Relaxed structures: Im-3m Na(110) on C2/m Pt3Si(11-1)

13 cells of Na(110) on 6 of Pt3Si(11-1), with [1-1-5] along [1-10]; the film is strained by +2.0% and −2.3% in the plane and +0.4% along its normal. The learned potential PET-MAD placed the film on the substrate, for up to three pairs of terminations. DFT then relaxed up to 6 Å on each side of the interface, with the rest of the substrate held and the rest of the film rigid, and the same atoms of each slab alone.

The interface (Na52Pt108Si36), relaxed in r2SCAN+rVV10:
196
Lattice="-10.9789 0 0 -2.5637 -14.5991 0 0 0 36" pbc="T T F"
Pt -11.239 -14.163 6.576
Pt -5.749 -14.163 6.576
Pt -8.554 -9.297 6.576
Pt -3.065 -9.297 6.576
Pt -11.359 -4.43 6.576
Pt -5.87 -4.43 6.576
Si -12.357 -12.118 6.842
Si -6.867 -12.118 6.842
Pt -11.244 -9.972 6.795
Pt -5.754 -9.972 6.795
Si -9.672 -7.251 6.842
Si -4.183 -7.251 6.842
Pt -8.559 -5.106 6.795
Pt -3.07 -5.106 6.795
Si -6.988 -2.385 6.842
Si -1.499 -2.385 6.842
Pt -5.875 -0.24 6.795
Pt -0.386 -0.24 6.795
Pt -9.284 -12.114 7.032
Pt -3.795 -12.114 7.032
Pt -12.089 -7.247 7.032
Pt -6.6 -7.247 7.032
Pt -9.405 -2.381 7.032
Pt -3.915 -2.381 7.032
Si -9.795 -10.288 8.644
Si -4.306 -10.288 8.644
Si -7.111 -5.421 8.644
Si -1.621 -5.421 8.644
Si -9.916 -0.555 8.644
Si -4.427 -0.555 8.644
Pt -7.457 -10.757 8.808
Pt -1.967 -10.757 8.808
Pt -10.262 -5.891 8.808
Pt -4.772 -5.891 8.808
Pt -7.577 -1.024 8.808
Pt -2.088 -1.024 8.808
Pt -11.236 -13.004 8.978
Pt -5.747 -13.004 8.978
Pt -8.552 -8.138 8.978
Pt -3.062 -8.138 8.978
Pt -11.357 -3.272 8.978
Pt -5.868 -3.272 8.978
Pt -8.527 -13.333 9.481
Pt -3.038 -13.333 9.481
Pt -11.332 -8.467 9.481
Pt -5.843 -8.467 9.481
Pt -8.648 -3.6 9.481
Pt -3.158 -3.6 9.481
Pt -10.816 -10.961 10.724
Pt -5.326 -10.961 10.724
Pt -8.131 -6.095 10.724
Pt -2.642 -6.095 10.724
Pt -10.936 -1.229 10.724
Pt -5.447 -1.229 10.724
Pt -8.156 -11.262 11.341
Pt -2.667 -11.262 11.341
Pt -10.961 -6.396 11.341
Pt -5.472 -6.396 11.341
Pt -8.277 -1.529 11.341
Pt -2.787 -1.529 11.341
Si -9.628 -14.018 11.418
Si -4.139 -14.018 11.418
Si -12.433 -9.152 11.418
Si -6.944 -9.152 11.418
Si -9.749 -4.285 11.418
Si -4.26 -4.285 11.418
Pt -12.001 -13.556 11.532
Pt -6.511 -13.556 11.532
Pt -9.317 -8.689 11.532
Pt -3.827 -8.689 11.532
Pt -6.632 -3.823 11.532
Pt -1.143 -3.823 11.532
Pt -9.944 -12.37 13.161
Pt -4.455 -12.37 13.161
Pt -7.26 -7.503 13.161
Pt -1.77 -7.503 13.161
Pt -10.065 -2.637 13.161
Pt -4.575 -2.637 13.161
Si -12.317 -11.907 13.276
Si -6.827 -11.907 13.276
Pt -11.1 -9.793 13.304
Pt -5.613 -9.797 13.303
Si -9.632 -7.041 13.276
Si -4.143 -7.041 13.276
Pt -8.417 -4.929 13.308
Pt -2.933 -4.929 13.316
Si -6.948 -2.175 13.276
Si -1.458 -2.175 13.276
Pt -5.736 -0.067 13.31
Pt -0.256 -0.068 13.323
Pt -2.951 -10.098 13.936
Pt -11.252 -5.239 13.948
Pt -8.449 -10.117 13.953
Pt -5.767 -5.259 13.959
Pt -8.575 -0.381 13.951
Pt -3.088 -0.373 13.972
Pt -7.91 -12.623 15.224
Pt -2.446 -12.595 15.201
Pt -5.229 -7.763 15.232
Pt -10.732 -7.732 15.222
Pt -8.045 -2.872 15.224
Pt -2.567 -2.863 15.22
Pt -10.714 -12.949 15.698
Pt -5.217 -12.945 15.736
Pt -8.039 -8.074 15.699
Pt -2.541 -8.104 15.733
Pt -10.841 -3.227 15.732
Pt -5.351 -3.228 15.705
Pt -11.755 -10.319 15.845
Pt -6.279 -10.342 15.84
Pt -9.077 -5.459 15.852
Pt -3.612 -5.496 15.86
Pt -6.404 -0.6 15.857
Pt -0.94 -0.614 15.885
Si -9.43 -10.818 16.033
Si -3.958 -10.74 16.007
Si -6.76 -5.938 16.046
Si -1.284 -5.913 16.018
Si -9.588 -1.092 16.021
Si -4.083 -1.062 16.07
Pt -12.687 -13.847 17.611
Pt -7.186 -13.823 17.736
Pt -9.961 -8.993 17.692
Si -6.924 -8.932 17.688
Pt -7.283 -4.091 17.701
Pt -1.88 -4.066 17.666
Si -9.6 -13.768 17.753
Si -4.123 -13.758 17.792
Pt -2.485 -11.145 17.831
Si -12.384 -8.976 17.811
Pt -4.493 -8.967 17.811
Si -9.692 -4.107 17.781
Si -4.304 -4.133 17.752
Pt -7.962 -11.113 17.933
Pt -5.303 -6.301 17.936
Pt -10.77 -6.244 17.875
Pt -8.095 -1.334 17.914
Pt -2.615 -1.339 17.973
Pt -10.747 -11.763 18.156
Pt -5.209 -11.689 18.185
Pt -8.041 -6.934 18.204
Pt -2.449 -6.899 18.176
Pt -10.805 -2.094 18.23
Pt -5.339 -2.049 18.169
Na -11.723 -4.657 20.193
Na -11.887 -13.511 20.265
Na -10.276 -7.741 20.294
Na -6.849 -5.359 20.321
Na -6.102 -13.094 20.399
Na -3.205 -10.48 20.391
Na -6.428 -9.402 20.383
Na -3.743 -2.98 20.392
Na -8.759 -2.653 20.353
Na -6.116 -0.391 20.365
Na -9.384 -11.02 20.494
Na -3.862 -7.07 20.537
Na -1.099 -0.868 20.484
Na -3.371 -12.991 23.438
Na -11.471 -10.738 23.439
Na -1.514 -7.395 23.428
Na -9.505 -5.147 23.404
Na -6.553 -2.857 23.422
Na -7.377 -11.869 23.547
Na -8.434 -8.492 23.496
Na -10.588 -1.782 23.547
Na -3.671 -0.658 23.512
Na -10.277 -14.08 23.561
Na -4.498 -9.6 23.631
Na -5.516 -6.227 23.625
Na -2.53 -4.034 23.585
Na -12.288 -13.534 26.54
Na -5.334 -12.411 26.54
Na -9.36 -11.288 26.54
Na -2.406 -10.165 26.54
Na -6.432 -9.042 26.54
Na -10.457 -7.919 26.54
Na -3.504 -6.796 26.54
Na -7.529 -5.673 26.54
Na -11.555 -4.55 26.54
Na -4.601 -3.427 26.54
Na -8.627 -2.304 26.54
Na -1.673 -1.181 26.54
Na -5.699 -0.058 26.54
Na -10.275 -14.091 29.507
Na -3.321 -12.968 29.507
Na -7.347 -11.845 29.507
Na -11.372 -10.722 29.507
Na -4.419 -9.599 29.507
Na -8.444 -8.476 29.507
Na -1.491 -7.353 29.507
Na -5.516 -6.23 29.507
Na -9.541 -5.107 29.507
Na -2.588 -3.984 29.507
Na -6.613 -2.861 29.507
Na -10.639 -1.738 29.507
Na -3.686 -0.615 29.507

The strained slab of Im-3m Na(110) alone (Na52), relaxed in r2SCAN+rVV10:
52
Lattice="-10.9789 0 0 -2.5637 -14.5991 0 0 0 22.4" pbc="T T F"
Na -12.289 -13.527 6.794
Na -5.337 -12.407 6.787
Na -9.361 -11.278 6.785
Na -2.411 -10.153 6.792
Na -6.418 -9.033 6.793
Na -10.463 -7.915 6.798
Na -3.494 -6.779 6.798
Na -7.532 -5.671 6.801
Na -11.538 -4.546 6.797
Na -4.617 -3.422 6.789
Na -8.614 -2.291 6.797
Na -1.677 -1.181 6.809
Na -5.697 -0.048 6.808
Na -10.278 -14.087 9.703
Na -3.324 -12.954 9.697
Na -7.35 -11.833 9.698
Na -11.373 -10.719 9.697
Na -4.421 -9.582 9.703
Na -8.45 -8.463 9.698
Na -1.493 -7.35 9.707
Na -5.516 -6.217 9.705
Na -9.545 -5.094 9.706
Na -2.588 -3.973 9.69
Na -6.614 -2.849 9.705
Na -10.629 -1.726 9.706
Na -3.681 -0.61 9.715
Na -12.288 -13.526 12.648
Na -5.335 -12.403 12.648
Na -9.36 -11.28 12.648
Na -2.407 -10.157 12.648
Na -6.432 -9.034 12.648
Na -10.458 -7.911 12.648
Na -3.504 -6.788 12.648
Na -7.53 -5.665 12.648
Na -11.555 -4.542 12.648
Na -4.602 -3.419 12.648
Na -8.627 -2.296 12.648
Na -1.674 -1.173 12.648
Na -5.699 -0.05 12.648
Na -10.275 -14.084 15.615
Na -3.322 -12.961 15.615
Na -7.347 -11.838 15.615
Na -11.373 -10.715 15.615
Na -4.419 -9.592 15.615
Na -8.445 -8.469 15.615
Na -1.491 -7.346 15.615
Na -5.517 -6.223 15.615
Na -9.542 -5.1 15.615
Na -2.589 -3.977 15.615
Na -6.614 -2.854 15.615
Na -10.64 -1.731 15.615
Na -3.686 -0.608 15.615

The interface (Na52Pt108Si36), relaxed in r2SCAN+rVV10:
196
Lattice="-10.9789 0 0 -2.5637 -14.5991 0 0 0 35.84" pbc="T T F"
Pt -12.8 -14.049 6.542
Pt -7.31 -14.049 6.542
Pt -10.115 -9.183 6.542
Pt -4.626 -9.183 6.542
Pt -7.431 -4.317 6.542
Pt -1.941 -4.317 6.542
Si -9.545 -13.577 6.676
Si -4.055 -13.577 6.676
Si -12.35 -8.711 6.676
Si -6.86 -8.711 6.676
Si -9.665 -3.845 6.676
Si -4.176 -3.845 6.676
Pt -8.223 -11.428 6.865
Pt -2.734 -11.428 6.865
Pt -11.028 -6.561 6.865
Pt -5.539 -6.561 6.865
Pt -8.344 -1.695 6.865
Pt -2.855 -1.695 6.865
Pt -11.009 -11.711 7.015
Pt -5.519 -11.711 7.015
Pt -8.324 -6.845 7.015
Pt -2.835 -6.845 7.015
Pt -11.129 -1.979 7.015
Pt -5.64 -1.979 7.015
Pt -10.87 -14.146 8.541
Pt -5.381 -14.146 8.541
Pt -8.186 -9.28 8.541
Pt -2.696 -9.28 8.541
Pt -10.991 -4.413 8.541
Pt -5.501 -4.413 8.541
Si -12.466 -12.253 8.863
Si -6.977 -12.253 8.863
Si -9.782 -7.386 8.863
Si -4.293 -7.386 8.863
Si -7.098 -2.52 8.863
Si -1.608 -2.52 8.863
Pt -8.131 -14.454 9.096
Pt -2.641 -14.454 9.096
Pt -10.936 -9.588 9.096
Pt -5.446 -9.588 9.096
Pt -8.251 -4.721 9.096
Pt -2.762 -4.721 9.096
Pt -9.374 -11.912 9.358
Pt -3.884 -11.912 9.358
Pt -12.179 -7.046 9.358
Pt -6.689 -7.046 9.358
Pt -9.495 -2.18 9.358
Pt -4.005 -2.18 9.358
Pt -12.783 -10.754 10.8
Pt -7.293 -10.754 10.8
Pt -10.098 -5.887 10.8
Pt -4.609 -5.887 10.8
Pt -7.414 -1.021 10.8
Pt -1.925 -1.021 10.8
Si -9.673 -10.264 11.049
Si -4.183 -10.264 11.049
Si -6.989 -5.397 11.049
Si -1.499 -5.397 11.049
Si -9.793 -0.531 11.049
Si -4.304 -0.531 11.049
Pt -11.228 -13.031 11.052
Pt -5.738 -13.031 11.052
Pt -8.543 -8.165 11.052
Pt -3.054 -8.165 11.052
Pt -11.348 -3.299 11.052
Pt -5.859 -3.299 11.052
Pt -8.517 -13.292 11.621
Pt -3.027 -13.292 11.621
Pt -11.322 -8.426 11.621
Pt -5.833 -8.426 11.621
Pt -8.637 -3.56 11.621
Pt -3.148 -3.56 11.621
Pt -10.858 -10.997 12.906
Pt -5.368 -10.997 12.906
Pt -8.174 -6.13 12.906
Pt -2.684 -6.13 12.906
Pt -10.979 -1.264 12.906
Pt -5.489 -1.264 12.906
Pt -2.635 -11.272 13.384
Pt -10.933 -6.396 13.366
Pt -5.472 -6.413 13.377
Pt -8.278 -1.559 13.41
Pt -2.783 -1.541 13.372
Si -4.189 -14.048 13.516
Si -6.995 -9.17 13.506
Si -4.284 -4.332 13.523
Si -9.604 -14.055 13.563
Pt -11.962 -13.602 13.553
Pt -8.162 -11.277 13.597
Si -12.415 -9.174 13.564
Pt -9.348 -8.699 13.613
Pt -3.824 -8.653 13.63
Si -9.72 -4.307 13.603
Pt -6.641 -3.78 13.632
Pt -1.124 -3.805 13.604
Pt -6.543 -13.499 13.71
Pt -7.4 -7.46 15.165
Pt -1.813 -7.421 15.211
Pt -4.611 -2.665 15.221
Pt -4.457 -12.359 15.257
Pt -10.309 -12.312 15.34
Pt -10.23 -2.584 15.269
Pt -5.609 -9.71 15.409
Pt -5.71 -0.108 15.438
Pt -2.698 -14.526 15.494
Si -12.709 -12.302 15.512
Pt -2.796 -4.771 15.537
Si -6.806 -11.881 15.611
Pt -11.022 -9.539 15.62
Si -4.21 -7.339 15.613
Pt -8.281 -4.604 15.617
Si -9.78 -7.489 15.734
Si -1.687 -2.575 15.672
Pt -2.773 -10.163 15.845
Pt -5.53 -5.336 15.836
Si -7.021 -2.468 15.777
Pt -2.858 -0.474 15.827
Pt -10.95 -5.413 15.854
Pt -8.385 -0.493 15.897
Pt -8.316 -10.005 16.333
Pt -8.246 -12.659 17.309
Si -10.133 -11.085 17.43
Pt -5.75 -7.684 17.421
Pt -2.768 -12.578 17.711
Pt -3.032 -8.063 17.707
Si -7.101 -5.636 17.699
Pt -11.495 -3.41 17.696
Pt -3.232 -2.721 17.719
Pt -8.479 -7.668 17.753
Pt -11.262 -7.534 17.817
Si -1.554 -5.57 17.755
Pt -5.945 -3.442 17.758
Pt -8.718 -2.581 17.751
Si -9.89 -0.531 17.843
Si -4.161 -0.512 17.823
Pt -5.535 -13.091 17.864
Pt -10.957 -13.281 18.012
Pt -5.996 -10.413 18.009
Pt -6.437 -0.713 18.041
Pt -1.172 -0.75 17.994
Si -3.693 -10.357 18.056
Pt -3.845 -5.458 18.075
Pt -12.139 -10.119 18.156
Pt -9.382 -5.168 18.17
Na -8.51 -9.876 19.586
Na -7.817 -13.222 20.044
Na -5.306 -7.328 20.128
Na -2.424 -4.295 20.248
Na -7.541 -4.026 20.181
Na -10.624 -2.589 20.197
Na -4.792 -2.151 20.2
Na -12.091 -11.93 20.326
Na -1.884 -8.263 20.325
Na -4.05 -14.061 20.375
Na -9.868 -6.81 20.374
Na -8.086 -0.509 20.363
Na -5.06 -11.009 20.616
Na -4.982 -4.629 23.22
Na -9.811 -12.522 23.317
Na -10.877 -9.146 23.334
Na -5.928 -13.542 23.444
Na -7.036 -10.143 23.358
Na -7.898 -6.785 23.377
Na -1.041 -5.726 23.407
Na -9.146 -3.478 23.433
Na -2.147 -2.261 23.355
Na -6.21 -1.302 23.446
Na -10.211 -0.091 23.399
Na -2.894 -11.362 23.492
Na -3.967 -8.031 23.483
Na -3.803 -14.141 26.408
Na -7.829 -13.018 26.408
Na -11.854 -11.895 26.408
Na -4.901 -10.772 26.408
Na -8.926 -9.649 26.408
Na -1.973 -8.526 26.408
Na -5.998 -7.403 26.408
Na -10.024 -6.28 26.408
Na -3.07 -5.157 26.408
Na -7.096 -4.034 26.408
Na -11.121 -2.911 26.408
Na -4.168 -1.788 26.408
Na -8.193 -0.665 26.408
Na -5.816 -13.575 29.375
Na -9.841 -12.453 29.375
Na -2.888 -11.329 29.375
Na -6.913 -10.207 29.375
Na -10.939 -9.084 29.375
Na -3.985 -7.961 29.375
Na -8.011 -6.838 29.375
Na -1.057 -5.715 29.375
Na -5.083 -4.592 29.375
Na -9.108 -3.469 29.375
Na -2.155 -2.345 29.375
Na -6.18 -1.223 29.375
Na -10.206 -0.1 29.375
